Relaxed structures from a DFT study of the reaction O-MoCl3(OH)* + H2O → O-MoCl2(OH)2* + HCl (co-reactant's ligand exchange; following O-H* + MoCl5 → O-MoCl4* + HCl and then O-MoCl4* + H2O → O-MoCl3(OH)* + HCl; the grafted Mo is bonded to one O of the surface) on α-cristobalite SiO2(101) with 4.9 single silanols per nm²

They can include metastable forms and reference structures, such as a clean host or a free molecule. Learned potentials proposed many of the starting structures, and made any amorphous part.

A slab (Cl2H17MoO66Si32, net moment 1 μB), relaxed in r2SCAN+rVV10 with the first 40 atoms held:
118
Lattice="12.8567 0 0 -2.0524 12.6918 0 0 0 27.5" pbc="T T F"
H 7.08 2.814 6
H 3.353 5.987 6
H -0.375 9.16 6
H 8.755 12.333 6
H 1.73 0.184 6.474
H 10.859 3.357 6.474
H 7.132 6.53 6.474
H 3.405 9.703 6.474
O 5.86 1.102 7.332
O 2.133 4.275 7.332
O 11.262 7.448 7.332
O 7.535 10.621 7.332
Si 6.589 2.542 7.355
Si 2.862 5.715 7.355
Si -0.866 8.888 7.355
Si 8.264 12.061 7.355
Si 2.254 0.294 7.843
O 9.266 0.518 7.774
Si 11.383 3.467 7.843
O 5.539 3.691 7.774
Si 7.656 6.64 7.843
O 1.812 6.864 7.774
Si 3.929 9.813 7.843
O 10.942 10.037 7.774
O 0 2.816 7.898
O 9.129 5.989 7.898
O 5.402 9.162 7.898
O 1.675 12.335 7.898
Si 5.232 0.017 8.345
O 2.383 1.84 8.29
Si 1.505 3.19 8.345
O 11.512 5.013 8.29
Si 10.634 6.363 8.345
O 7.785 8.186 8.29
Si 6.907 9.536 8.345
O 4.058 11.358 8.29
O 7.806 2.577 8.414
O 4.078 5.75 8.414
O 0.351 8.923 8.414
O 9.48 12.096 8.414
Si 5.38 4.898 8.844
Si 9.102 1.717 8.852
O 10.409 2.669 8.866
O 6.683 5.847 8.866
Si 1.649 8.066 8.851
O 2.953 9.019 8.863
Si 10.776 11.236 8.854
O -0.775 12.192 8.865
O 5.246 0.647 9.838
O 1.521 3.792 9.849
O 10.685 6.995 9.825
O 6.963 10.169 9.823
O 8.868 1.145 10.341
O 5.186 4.341 10.35
O 1.452 7.484 10.342
O 10.561 10.659 10.343
O 9.343 5.247 11.243
O 5.546 8.452 11.211
Si 4.673 0.317 11.308
O 0.151 2.071 11.284
Si 0.884 3.508 11.306
Si 10.079 6.69 11.284
Si 6.33 9.869 11.27
O 1.856 11.59 11.25
O 5.3 11.052 11.635
O -0.126 4.689 11.711
O 9.005 7.836 11.65
O 3.629 1.488 11.752
Si 5.773 4.523 11.846
O 10.905 0.612 11.924
Si 9.436 1.27 11.852
Si 1.998 7.631 11.859
O -0.259 10.149 11.935
Si 11.112 10.773 11.863
O 7.23 3.869 11.992
O 3.479 6.998 11.988
O 9.575 2.817 12.303
O 5.866 6.062 12.317
Si 4.995 7.427 12.342
O 2.125 9.182 12.303
Si 1.252 10.54 12.339
O -1.628 12.325 12.32
O 5.855 0.361 12.404
Si 12.412 0.998 12.354
O 2.098 3.512 12.402
Si 8.772 4.212 12.355
O 11.251 6.721 12.39
O 7.493 9.854 12.388
Si 3.468 2.763 12.703
O 8.439 0.469 12.837
O 4.75 3.701 12.811
Si -0.297 5.869 12.825
O 1.001 6.828 12.831
Si 8.806 8.99 12.772
O 10.098 9.952 12.809
Si 5.11 12.17 12.788
O 12.484 1.692 13.813
O 8.988 4.814 13.846
O 5.2 8.076 13.817
O 1.418 11.263 13.777
H 8.783 5.738 14.028
H 4.887 8.975 13.987
O 8.581 8.282 14.219
O 4.893 11.369 14.177
O 3.301 2.23 14.325
O -0.439 5.282 14.318
H 0.064 1.205 14.524
H 11.666 4.712 14.506
H 2.482 1.7 14.63
H 7.678 8.317 14.553
H 4.05 1.705 14.781
H 4.29 11.77 14.823
O -0.738 10.408 14.935
O 1.696 0.528 15.289
Mo 0.525 11.747 15.392
H -1.161 9.947 15.671
Cl 4.729 0.253 15.892
Cl 0.616 10.856 17.503

A slab (Cl2H17MoO66Si32, net moment 1 μB), relaxed in r2SCAN+rVV10 with the first 40 atoms held:
118
Lattice="12.8567 0 0 -2.0524 12.6918 0 0 0 27.5" pbc="T T F"
H 7.08 2.814 6
H 3.353 5.987 6
H -0.375 9.16 6
H 8.755 12.333 6
H 1.73 0.184 6.474
H 10.859 3.357 6.474
H 7.132 6.53 6.474
H 3.405 9.703 6.474
O 5.86 1.102 7.332
O 2.133 4.275 7.332
O 11.262 7.448 7.332
O 7.535 10.621 7.332
Si 6.589 2.542 7.355
Si 2.862 5.715 7.355
Si -0.866 8.888 7.355
Si 8.264 12.061 7.355
Si 2.254 0.294 7.843
O 9.266 0.518 7.774
Si 11.383 3.467 7.843
O 5.539 3.691 7.774
Si 7.656 6.64 7.843
O 1.812 6.864 7.774
Si 3.929 9.813 7.843
O 10.942 10.037 7.774
O 0 2.816 7.898
O 9.129 5.989 7.898
O 5.402 9.162 7.898
O 1.675 12.335 7.898
Si 5.232 0.017 8.345
O 2.383 1.84 8.29
Si 1.505 3.19 8.345
O 11.512 5.013 8.29
Si 10.634 6.363 8.345
O 7.785 8.186 8.29
Si 6.907 9.536 8.345
O 4.058 11.358 8.29
O 7.806 2.577 8.414
O 4.078 5.75 8.414
O 0.351 8.923 8.414
O 9.48 12.096 8.414
Si 5.382 4.897 8.845
Si 1.648 8.063 8.848
Si 10.777 11.24 8.845
Si 9.104 1.717 8.853
O 10.409 2.67 8.864
O 6.681 5.852 8.863
O 2.948 9.023 8.866
O -0.771 12.189 8.866
O 5.224 0.626 9.85
O 1.551 3.799 9.84
O 10.656 7.013 9.821
O 6.957 10.174 9.822
O 8.892 1.13 10.341
O 5.212 4.324 10.341
O 1.444 7.464 10.335
O 10.554 10.662 10.331
O 5.483 8.519 11.221
Si 4.666 0.403 11.346
O 0.167 2.105 11.29
Si 0.926 3.531 11.301
O 9.359 5.267 11.263
Si 10.055 6.725 11.291
Si 6.318 9.905 11.274
O 1.825 11.674 11.389
O 5.315 11.115 11.631
O -0.106 4.72 11.65
O 8.987 7.869 11.679
Si 9.465 1.29 11.849
O 3.655 1.591 11.766
Si 5.78 4.55 11.841
Si 1.995 7.605 11.849
Si 11.092 10.808 11.846
O -0.288 10.139 11.94
O 10.936 0.634 11.952
O 7.235 3.89 12.022
O 3.473 6.987 11.993
O 5.897 6.111 12.232
O 2.118 9.177 12.249
O 9.608 2.844 12.253
Si 4.992 7.442 12.33
Si 1.226 10.506 12.31
O -1.588 12.355 12.284
O 5.868 0.421 12.421
Si 12.448 1.029 12.361
O 2.099 3.574 12.421
Si 8.777 4.225 12.366
O 11.261 6.78 12.368
O 7.473 9.863 12.396
O 8.459 0.515 12.85
Si 3.468 2.82 12.81
O 4.74 3.8 12.818
Si -0.323 5.873 12.768
O 0.984 6.831 12.841
Si 8.803 9.032 12.8
O 10.083 10.015 12.807
Si 5.124 12.226 12.79
O 12.556 1.698 13.832
O 5.191 8.039 13.824
O 8.876 4.858 13.851
O 1.278 11.029 13.879
H 4.976 8.961 14.011
H 9.754 5.013 14.219
O -0.691 5.202 14.201
O 4.889 11.413 14.173
O 8.699 8.444 14.3
O 3.291 2.311 14.353
H -0.323 4.335 14.398
H 0.151 1.18 14.52
H 7.93 7.908 14.516
H 4.088 1.98 14.798
H 4.328 11.807 14.855
O -1.216 10.889 15.135
H 2.249 1.333 15.204
O 1.667 0.566 15.45
Mo 0.498 11.618 15.406
H -1.461 10.043 15.536
Cl 4.573 0.107 16.058
Cl 0.738 10.334 17.261

A slab (Cl2H17MoO66Si32, net moment 1 μB), relaxed in r2SCAN+rVV10 with the first 40 atoms held:
118
Lattice="12.8567 0 0 -2.0524 12.6918 0 0 0 27.5" pbc="T T F"
H 7.08 2.814 6
H 3.353 5.987 6
H -0.375 9.16 6
H 8.755 12.333 6
H 1.73 0.184 6.474
H 10.859 3.357 6.474
H 7.132 6.53 6.474
H 3.405 9.703 6.474
O 5.86 1.102 7.332
O 2.133 4.275 7.332
O 11.262 7.448 7.332
O 7.535 10.621 7.332
Si 6.589 2.542 7.355
Si 2.862 5.715 7.355
Si -0.866 8.888 7.355
Si 8.264 12.061 7.355
Si 2.254 0.294 7.843
O 9.266 0.518 7.774
Si 11.383 3.467 7.843
O 5.539 3.691 7.774
Si 7.656 6.64 7.843
O 1.812 6.864 7.774
Si 3.929 9.813 7.843
O 10.942 10.037 7.774
O 0 2.816 7.898
O 9.129 5.989 7.898
O 5.402 9.162 7.898
O 1.675 12.335 7.898
Si 5.232 0.017 8.345
O 2.383 1.84 8.29
Si 1.505 3.19 8.345
O 11.512 5.013 8.29
Si 10.634 6.363 8.345
O 7.785 8.186 8.29
Si 6.907 9.536 8.345
O 4.058 11.358 8.29
O 7.806 2.577 8.414
O 4.078 5.75 8.414
O 0.351 8.923 8.414
O 9.48 12.096 8.414
Si 9.105 1.719 8.848
Si 5.382 4.894 8.845
Si 10.776 11.238 8.848
O 10.409 2.672 8.864
O 6.68 5.851 8.864
Si 1.648 8.063 8.854
O 2.951 9.019 8.865
O -0.775 12.191 8.866
O 5.246 0.646 9.837
O 1.54 3.797 9.842
O 10.68 7.019 9.816
O 6.914 10.171 9.829
O 8.902 1.138 10.336
O 5.221 4.299 10.338
O 1.45 7.469 10.343
O 10.54 10.668 10.338
O 9.307 5.288 11.205
Si 4.645 0.366 11.308
O 0.148 2.104 11.296
Si 0.909 3.53 11.298
Si 10.04 6.73 11.262
O 5.502 8.525 11.296
Si 6.294 9.936 11.302
O 1.815 11.639 11.264
O 8.986 7.891 11.63
O 3.607 1.556 11.701
O -0.118 4.717 11.659
O 5.302 11.145 11.683
Si 9.45 1.317 11.847
Si 5.768 4.536 11.843
Si 1.976 7.636 11.868
O -0.287 10.161 11.934
Si 11.09 10.795 11.853
O 10.912 0.645 11.994
O 3.449 7.004 12.036
O 7.23 3.9 12.077
O 9.62 2.879 12.231
O 5.868 6.095 12.212
Si 8.782 4.253 12.341
O 2.088 9.195 12.27
Si 1.229 10.556 12.321
O -1.63 12.343 12.319
O 5.81 0.408 12.421
Si 12.434 1.027 12.363
O 2.089 3.549 12.415
O 11.213 6.755 12.376
Si 4.969 7.435 12.373
O 7.492 9.925 12.387
Si 3.456 2.771 12.746
O 8.42 0.587 12.841
O 4.726 3.753 12.811
Si -0.344 5.881 12.767
O 0.953 6.838 12.838
Si 8.781 9.032 12.765
O 10.079 9.997 12.824
Si 5.097 12.275 12.835
O -0.252 1.733 13.824
O 8.982 4.935 13.807
O 1.383 11.243 13.778
O 5.038 8.006 13.882
H 9.884 4.914 14.157
O -0.725 5.202 14.199
H 5.883 8.314 14.225
O 8.452 8.346 14.198
O 3.316 2.185 14.293
H 8.75 7.442 14.341
O 4.971 11.657 14.309
H -0.28 4.38 14.431
H -0.114 1.151 14.578
H 4.107 11.519 14.727
H 4.086 2.361 14.844
H 2.44 1.094 14.929
Cl -0.505 9.584 15.288
O 1.971 0.316 15.398
Mo 0.785 11.438 15.581
O 2.657 11.523 15.908
H 2.859 11.478 16.854
Cl 0.618 11.13 17.884
